Relaxed structures: amorphous Si60Na30Zr10 oxide

A learned potential made each cell by melting and quenching, and DFT then relaxed it at 0 K.

A cell of the glass, with its volume free (Na12O62Si24Zr4), relaxed in r2SCAN+rVV10:
102
Lattice="11.1658 0 0 0 11.1658 0 0 0 11.1658" pbc="T T T"
O 8.225 6.212 0.009
Si 2.329 8.121 0.019
O 3.463 0.442 0.165
O 1.639 6.739 0.572
O 10.037 9.543 0.827
O 6.778 4.346 1.11
O 3.213 8.669 1.251
Si 7.597 5.762 1.384
O 1.221 0.046 1.514
Si 2.735 0.543 1.586
Na 8.351 1.955 1.635
O 1.876 4.424 1.74
O 4.483 4.105 1.884
Si 1.357 5.94 1.954
O 10.921 5.88 2.048
O 6.702 6.901 2.123
O 2.707 2.017 2.204
O 6.199 1.994 2.343
Si 5.971 3.549 2.338
Si 3.075 3.546 2.406
O 8.603 5.161 2.544
Zr 10.846 10.478 2.49
Si 3.769 9.206 2.659
O 3.601 10.834 2.686
O 5.34 8.962 2.805
O 0.655 8.732 2.898
O 9.915 1.094 2.957
Si 9.873 5.773 3.274
O 1.947 6.499 3.351
Na 5.963 0.081 3.481
Si 6.279 7.76 3.456
O 6.327 4.244 3.786
O 3.19 3.76 4.001
O 9.586 7.179 3.969
Si 1.5 7.973 4.025
O 2.998 8.685 3.993
O 7.523 8.722 3.983
O 9.841 9.75 4.43
O 0.626 0.039 4.491
O 10.392 4.772 4.466
Zr 10.236 2.087 4.645
O 5.655 6.963 4.643
O 8.317 2.778 4.73
Si 8.92 8.436 4.74
O 0.973 2.722 4.945
Na 2.736 10.833 4.855
Na 3.78 5.935 5.012
Si 7.242 3.915 5.084
Si 2.494 3.032 5.286
O 0.889 7.838 5.477
Si 10.729 10.65 5.566
O 8.18 5.144 5.722
O 3.286 1.7 5.804
O 9.715 0.683 5.964
Si 9.793 4.975 6.015
O 4.689 10.174 6.005
O 6.197 3.661 6.307
O 2.752 4.288 6.334
O 8.925 8.355 6.336
Na 6.803 6.91 6.582
O 10.289 3.612 6.769
O 10.327 6.152 6.907
O 0.106 9.977 6.912
Zr 4.306 0.666 7.275
O 3.884 7.648 7.272
Zr 10.924 7.995 7.326
Si 4.753 9.09 7.297
Na 7.874 10.292 7.363
O 6.26 0.859 7.674
O 6.233 8.761 7.773
Si 2.903 4.094 7.948
Si 5.958 4.063 7.879
O 4.418 3.429 8.12
O 1.497 3.361 8.298
Si 10.999 3.445 8.29
O 1.423 7.552 8.293
O 3.836 10.065 8.255
O 6.131 5.55 8.357
Si 2.946 7.139 8.503
O 10.532 1.917 8.604
O 3.05 5.523 8.687
O 3.2 1.222 8.849
O 6.99 3.124 8.792
Na 1.654 10.694 8.853
Si 6.758 1.525 9.064
O 8.178 0.821 9.448
O 10.568 4.483 9.397
O 10.158 8.428 9.365
Na 7.048 7.365 9.48
Si 9.767 1.199 9.852
O 10.623 10.962 9.888
O 3.365 7.707 9.999
O 5.547 1.436 10.146
Si 3.887 1.635 10.272
Na 8.515 4.091 10.251
Na 10.39 6.386 10.54
Si 10.691 9.457 10.514
O 3.329 3.039 10.743
Na 4.653 4.816 10.688
O 1.169 9.129 10.676
Na 0.947 3.19 10.993
O 9.768 2.121 11.131

A cell of the glass, with its volume free (Na12O62Si24Zr4), relaxed in r2SCAN+rVV10:
102
Lattice="11.3401 0 0 0 11.3401 0 0 0 11.3401" pbc="T T T"
O 1.27 6.19 0.059
Na 8.089 8.817 0.178
Na 6.176 0.393 0.347
Si 5.4 4.119 0.325
O 5.158 5.7 0.538
Si 0.395 7.445 0.633
O 0.12 3.205 0.678
O 4.094 3.223 0.676
O 10.115 7.165 0.68
O 2.651 9.911 0.723
O 5.668 8.154 0.867
O 6.735 3.52 1.134
Si 9.983 3.769 1.059
O 2.685 1.185 1.342
Na 3.324 7.46 1.448
O 9.102 2.534 1.598
O 7.786 6.742 1.901
Si 3.096 11.014 1.851
Si 9.34 6.516 2.026
O 9.955 5.005 2.119
O 4.679 10.964 2.057
Si 7.602 2.587 2.242
O 0.91 7.738 2.156
O 7.04 1.11 2.283
Zr 6.264 7.771 2.832
Na 3.009 2.875 2.88
O 9.863 7.453 3.248
O 2.294 10.739 3.239
O 6.769 9.578 3.278
O 4.366 7.189 3.506
Si 0.107 7.674 3.609
Zr 5.892 0.099 3.725
O 7.84 3.292 3.685
O 5.107 2.248 3.912
O 0.548 6.233 4.212
O 0.182 8.958 4.523
O 4.758 4.833 4.577
O 7.022 6.958 4.567
O 2.354 1.554 4.689
Si 2.755 11.296 4.714
Na 8.499 9.121 4.763
Si 4.23 6.352 4.891
O 4.32 11.039 4.906
Si 5.078 3.301 5.117
O 1.649 3.949 5.059
O 7.188 0.259 5.261
Si 8.004 3.263 5.29
Si 1.35 5.501 5.391
O 2.736 6.304 5.528
O 8.814 4.602 5.773
O 9.672 10.856 5.795
Si 2.31 2.666 5.914
O 6.507 3.308 5.931
O 8.893 2.061 5.96
O 1.95 10.651 5.953
O 4.961 7.109 6.149
Si 6.611 7.299 6.094
Si 8.437 0.477 6.222
O 3.892 3.037 6.215
Zr 0.103 10.047 6.312
O 7.23 8.633 6.628
O 0.475 5.605 6.76
O 6.971 6.019 7.135
O 0.054 8.26 7.145
O 1.523 2.25 7.193
Si 8.409 5.307 7.178
Na 10.803 2.983 7.464
O 9.481 6.459 7.574
Si 11.075 6.784 7.604
O 8.113 0.306 7.807
O 0.061 11.134 8.072
Na 3.266 7.881 8.249
Na 2.528 0.47 8.296
O 8.459 4.153 8.322
Na 4.793 5.406 8.489
Na 6.898 8.347 8.753
O 2.688 5.823 9.053
O 0.124 6.676 9.168
Si 8.034 0.023 9.407
O 2.594 9.689 9.401
Si 10.987 0.251 9.545
O 10.916 1.906 9.687
O 0.534 4.283 9.658
O 4.927 7.499 9.748
Si 1.325 5.718 9.784
O 9.543 10.969 9.944
Zr 7.774 3.426 10.026
Na 9.37 6.282 10.022
O 7.035 10.269 9.984
O 7.712 1.492 10.091
O 5.855 3.946 10.104
Na 4.686 9.837 10.349
O 2.129 2.401 10.447
O 4.313 0.883 10.544
Si 0.613 2.907 10.479
O 7.329 6.809 10.492
O 0.777 11.205 10.642
Si 1.717 9.867 10.693
O 9.256 4.287 11.043
Si 5.816 7.031 10.991
O 0.62 8.703 11.025
Si 3.378 1.857 11.336

A cell of the glass, with its volume free (Na12O62Si24Zr4), relaxed in r2SCAN+rVV10:
102
Lattice="11.0029 0 0 0 11.0029 0 0 0 11.0029" pbc="T T T"
Si 7.45 5.387 0.032
O 9.499 0.548 0.096
O 2.991 9.033 0.09
Na 7.832 8.766 0.291
O 3.453 0.62 0.682
O 10.096 9.037 0.735
Si 2.386 10.407 0.671
Si 8.258 1.406 0.762
Si 2.727 7.541 0.791
Na 0.34 2.206 0.928
O 5.178 2.641 0.946
O 0.115 4.525 0.894
O 1.126 7.425 1.148
O 2.539 3.074 1.183
O 8.607 2.834 1.347
Si 3.699 2.061 1.462
O 7.283 5.339 1.612
O 7.604 0.395 1.841
Si 10.711 7.906 1.779
Na 5.852 7.083 1.858
O 9.608 6.791 1.989
O 3.664 7.261 2.023
O 2.045 10.081 2.215
Zr 9.548 4.676 2.359
O 7.117 8.827 2.395
Na 6.504 3.576 2.625
Na 1.671 4.534 2.77
O 4.038 1.862 3.045
O 10.873 3.04 3.027
Si 7.138 10.301 2.962
O 10.917 8.792 3.143
O 0.227 0.44 3.419
Si 0.956 10.012 3.434
O 5.593 10.761 3.385
Na 3.846 8.965 3.583
O 8.354 4.161 3.836
Na 8.504 7.633 3.91
O 10.773 5.611 3.952
Si 5.109 1.174 4.054
Si 0.023 1.906 4.143
O 8.067 10.517 4.31
O 6.347 2.154 4.394
O 1.855 9.613 4.682
O 1.502 2.153 4.918
O 9.731 1.756 5.092
Zr 8.062 2.912 5.308
O 4.27 0.781 5.379
Si 10.452 5.596 5.511
O 7.148 8.417 5.545
O 2.382 4.482 5.656
O 2.993 7.159 5.818
Si 7.642 9.883 5.776
O 9.154 6.516 5.991
O 10.106 4.106 6.051
O 7.113 4.747 6.121
Si 2.118 2.968 6.157
Na 5.309 7.418 6.247
O 6.471 10.865 6.391
Si 2.273 5.896 6.478
O 0.667 6.205 6.463
O 4.206 9.397 6.475
Zr 2.164 9.053 6.587
Si 4.868 10.836 6.557
O 8.775 10.234 6.945
O 3.484 2.663 7.049
Si 8.014 5.802 6.955
O 0.146 9.162 7.032
O 2.077 0.073 7.145
O 8.149 2.421 7.367
O 0.984 2.649 7.35
O 7.041 6.826 7.769
Si 10.145 10.144 7.762
Zr 9.816 3.289 7.936
O 4.685 0.516 8.038
Si 1.277 1.13 8.005
Na 6.256 3.901 7.954
O 2.931 5.627 7.98
O 8.763 4.996 8.147
O 10.725 0.673 8.159
Si 3.817 1.813 8.412
Na 10.889 7.19 8.445
O 2.216 8.074 8.425
Na 7.174 0.18 8.593
O 4.795 7.324 8.753
Si 3.235 6.953 8.943
Si 6.387 7.603 9.058
O 2.377 1.579 9.174
O 4.85 2.662 9.347
O 0.329 5.175 9.26
O 6.816 9.09 9.284
O 9.966 9.621 9.318
O 10.112 3.045 9.917
O 6.631 4.168 10.266
Na 2.23 4.346 10.33
Si 10.441 4.587 10.432
O 6.774 6.76 10.447
O 7.11 1.564 10.525
O 2.988 6.52 10.504
Si 5.966 2.725 10.555
O 9.024 5.362 10.733
Si 10.417 10.266 10.754
O 0.968 10.779 10.895

A cell of the glass, with its volume free (Na12O62Si24Zr4), relaxed in r2SCAN+rVV10:
102
Lattice="11.202 0 0 0 11.202 0 0 0 11.202" pbc="T T T"
O 1.499 0.369 0.009
O 1.867 5.791 0.038
O 0.238 8.906 0.033
O 8.865 9.518 0.146
Na 5.33 1.754 0.356
Si 4.903 6.75 0.613
Si 8.22 10.972 0.64
O 9.206 0.987 0.713
O 1.861 2.928 0.73
Si 6.726 4.252 0.727
O 8.201 4.947 0.797
O 5.859 7.969 0.795
O 9.604 7.104 0.878
Si 10.05 8.662 0.869
O 10.774 4.632 1.139
O 5.551 5.317 1.105
Si 1.965 1.385 1.166
Si 9.52 5.596 1.469
Si 2.085 6.212 1.609
O 3.597 6.841 1.638
O 3.506 0.976 1.68
O 6.678 3.09 1.889
O 0.994 7.271 2.077
O 7.633 10.595 2.136
O 0.95 1.36 2.433
O 10.321 9.211 2.376
O 2.903 9.736 2.404
Zr 0.67 3.42 2.507
O 2.031 4.968 2.631
Si 3.729 11.048 2.856
Na 9.957 0.764 3.001
Zr 1.096 9.057 2.985
Na 4.305 4.868 3.082
O 9.305 5.69 3.121
Na 5.028 8.204 3.078
O 5.288 10.706 3.12
O 10 3.179 3.329
Si 6.573 2.867 3.522
Si 6.869 10.997 3.512
O 7.162 1.36 3.796
O 5.099 3.073 3.99
Na 8.778 7.896 4.036
Si 9.162 4.323 4.085
O 3.146 0.328 4.288
O 7.618 3.906 4.25
O 0.685 10.538 4.357
O 1.217 3.375 4.545
O 4.568 6.515 4.477
O 1.79 7.967 4.542
Na 1.431 5.668 4.786
O 7.362 10.13 4.773
Si 1.885 11.122 5.254
Na 3.827 2.205 5.386
O 9.778 4.768 5.533
O 7.147 7.63 5.619
Si 0.781 2.629 5.9
Si 4.288 6.392 6.002
O 1.654 1.263 6.1
O 10.471 2.141 6.06
Si 2.111 8.337 6.076
O 3.193 5.165 6.299
O 9.653 8.283 6.348
O 2.288 9.933 6.307
O 3.543 7.762 6.592
Zr 7.912 9.442 6.7
O 4.3 0.724 6.936
O 0.966 7.587 6.913
Si 6.98 6.757 6.961
Si 9.362 4.862 7.131
O 5.465 6.137 7.1
O 9.219 10.893 7.118
O 1.333 3.566 7.16
O 7.813 5.359 7.151
Si 10.617 7.585 7.409
Na 4.478 9.789 7.375
Si 2.74 4.268 7.569
O 10.319 6.022 7.728
Zr 9.699 1.454 7.797
O 3.919 3.182 7.908
O 9.437 3.567 8.067
O 7.391 7.854 8.082
Si 4.024 1.531 8.239
O 6.633 10.389 8.169
Na 6.496 3.763 8.365
O 7.866 1.516 8.764
O 2.429 5.203 8.852
O 10.639 8.312 8.865
O 0.008 1.338 9.149
O 2.658 1.252 9.076
O 1.268 10.182 9.087
Si 6.718 0.455 9.173
O 5.269 1.261 9.298
Si 1.325 0.513 9.602
O 2 7.772 9.552
Si 0.736 8.787 9.7
Si 2.678 6.365 9.955
Na 7.043 8.572 10.19
Na 0.695 3.985 10.287
O 4.244 6.55 10.303
O 6.54 3.532 10.547
Na 8.749 2.752 10.622
O 6.959 11.168 10.752

A cell of the glass, with its volume free (Na12O62Si24Zr4), relaxed in r2SCAN+rVV10:
102
Lattice="11.2842 0 0 0 11.2842 0 0 0 11.2842" pbc="T T T"
O 1.525 10.812 0.061
Si 5.633 2.269 0.159
O 10.928 7.352 0.16
Na 3.771 10.357 0.175
O 3.104 5.253 0.311
Si 10.561 2.261 0.465
Si 7.35 9.275 0.604
O 8.374 7.972 0.747
O 4.385 3.052 0.868
O 0.8 1.95 1.045
Na 7.896 4.12 0.981
O 6.899 1.964 1.151
Si 1.477 0.456 1.318
Zr 8.368 0.595 1.275
Si 9.896 7.807 1.288
Si 3.938 4.495 1.535
O 9.511 2.532 1.671
O 2.988 0.782 1.842
O 5.34 5.303 1.805
O 10.403 9.208 1.887
O 7.206 10.086 2.024
O 10.061 6.625 2.417
Na 0.927 5.213 2.615
O 5.91 7.824 2.638
O 0.674 11.204 2.65
O 7.654 5.773 2.691
O 2.987 4.38 2.768
Si 6.077 6.263 2.877
O 9.401 0.101 2.987
O 5.413 0.565 3.013
Si 10.629 10.341 3.012
Si 3.844 0.353 3.149
O 3.77 10.012 3.364
Na 10.876 1.991 3.478
Si 8.925 6.308 3.548
Zr 5.743 9.654 3.599
O 8.616 7.694 4.339
O 3.212 1.159 4.442
Na 6.897 1.626 4.386
O 0.38 3.923 4.379
O 5.736 5.886 4.431
O 10.939 9.673 4.46
O 9.394 5.238 4.612
Na 2.577 3.439 4.674
O 6.544 10.787 5.074
Si 10.41 4.169 5.317
O 5.353 8.399 5.286
O 9.439 2.805 5.397
O 10.892 0.734 5.603
Si 5.75 6.914 5.712
Si 0.205 10.521 5.735
O 1.818 10.626 5.76
Si 2.837 0.606 5.934
Si 8.532 7.83 5.974
O 8.306 9.355 6.342
O 8.356 0.673 6.381
Si 9.705 1.538 6.394
O 7.27 6.866 6.383
Si 7.36 10.652 6.439
O 2.063 1.887 6.585
O 4.618 6.315 6.722
Na 3.386 8.841 6.706
O 4.058 0.109 6.819
O 10.734 4.581 6.833
O 9.872 7.424 6.78
O 1.291 7.703 6.907
O 3.44 4.007 7.038
O 10.969 9.851 7.102
Na 1.505 5.565 7.286
Si 11.183 8.24 7.394
Si 4.503 5.067 7.742
Si 2.561 2.809 7.846
O 6.622 10.661 7.846
O 10.099 1.897 7.905
O 5.958 4.45 8.008
O 6.519 1.879 8.395
Zr 5.017 0.408 8.647
O 1.314 3.5 8.594
Na 7.844 6.266 8.604
Zr 10.431 3.797 8.72
O 3.518 1.983 8.829
Si 6.804 3.364 8.906
O 8.336 3.87 8.869
O 6.041 7.484 8.994
O 11.03 8.269 9.045
Na 8.377 0.536 9.085
O 3.725 5.454 9.085
O 10.319 5.787 9.324
O 4.483 9.805 9.296
O 1.53 6.47 9.907
Si 11.262 6.912 9.927
Si 5.161 8.419 9.879
Na 11.039 10.318 10.186
Si 3.081 6.259 10.326
O 6.282 3.448 10.465
O 3.822 7.657 10.56
O 5.179 0.921 10.697
Na 2.344 2.899 10.737
O 10.741 3.452 10.712
O 9.894 0.902 11.117
O 8.123 10.446 11.05
O 5.918 8.919 11.275

A cell of the glass, with its volume free (Na12O62Si24Zr4), relaxed in r2SCAN+rVV10:
102
Lattice="11.4496 0 0 0 11.4496 0 0 0 11.4496" pbc="T T T"
Si 7.879 2.63 0.184
O 6.547 1.605 0.317
O 11.444 8.608 0.271
O 1.239 5.114 0.485
Si 10.041 9.311 0.612
O 4.125 0.958 0.931
Si 2.486 1.232 0.91
O 10.263 10.862 0.966
O 2.322 2.843 1.164
Si 4.923 4.461 1.314
O 6.133 5.534 1.329
Si 5.52 1.523 1.593
Si 2.095 4.365 1.63
O 7.892 3.28 1.702
Na 8.271 6.213 1.8
O 9.439 8.384 1.837
O 3.521 5.046 1.938
O 5.193 3.046 2.147
O 1.886 0.413 2.216
O 11.295 2.224 2.262
Zr 10.668 0.295 2.797
O 6.143 0.658 2.808
O 1.133 4.434 2.98
Si 8.586 3.098 3.119
O 9.813 4.238 3.051
Si 11.251 3.491 3.248
Si 9.897 9.019 3.289
O 11.367 9.622 3.28
O 9.056 10.433 3.36
O 9.081 1.598 3.483
Si 2.033 0.715 3.816
O 7.14 8.798 4.037
O 2.67 2.17 4.106
Zr 7.165 10.875 4.113
O 7.632 3.596 4.342
O 0.532 0.504 4.391
Na 5.064 3.152 4.417
O 9.537 7.9 4.415
O 2.987 11.021 4.475
O 7.649 6.195 4.758
O 11.367 3.241 4.854
O 3.483 4.774 4.933
Si 7.965 7.776 4.945
O 5.515 10.512 5.148
Na 1.091 9.59 5.237
Zr 1.851 3.561 5.362
Si 7.671 4.747 5.539
Na 11.006 6.475 5.601
Si 4.11 11.018 5.65
O 8.274 11.41 5.706
O 3.248 7.501 5.815
Na 9.511 2.153 5.925
Si 3.068 5.888 6.049
O 6.154 4.502 6.107
O 4.331 1.068 6.231
O 1.509 5.459 6.249
O 7.939 8.168 6.522
O 8.839 4.521 6.596
O 11.305 8.379 6.687
O 3.44 9.982 6.742
O 2.367 2.613 7.031
Si 3.857 8.43 7.018
O 5.451 8.314 7.078
O 4.046 5.574 7.324
Si 8.434 11.227 7.318
Si 3.762 1.891 7.523
Si 5.326 4.608 7.505
Si 6.885 8.792 7.6
O 4.87 3.071 7.843
O 9.7 10.256 7.836
O 7.076 10.392 7.754
O 8.648 1.183 8.01
Si 10.612 8.889 7.993
O 3.235 8.007 8.428
Na 7.94 3.224 8.481
Na 10.182 5.408 8.547
O 6.309 5.122 8.637
O 9.642 7.739 8.749
O 3.529 1.028 8.813
O 7.13 8.217 9.088
Na 1.538 2.153 9.194
O 0.304 9.193 9.194
O 0.408 4.017 9.655
O 2.612 5.693 9.73
Na 2.574 10.629 9.69
Si 3.35 7.148 9.823
Si 8.491 7.911 9.909
O 0.249 6.623 10.022
Na 9.312 0.086 10.094
Na 4.942 2.15 10.175
Si 1.144 5.259 10.298
O 4.825 6.993 10.378
Si 0.724 8.141 10.381
O 7.482 3.819 10.62
Zr 6.306 5.572 10.635
O 2.325 8.142 10.687
O 8.168 6.633 10.823
O 8.981 9.206 10.808
O 1.701 0.843 11.052
O 9.206 1.899 11.244
O 4.793 4.161 11.176
Na 11.276 2.544 11.431
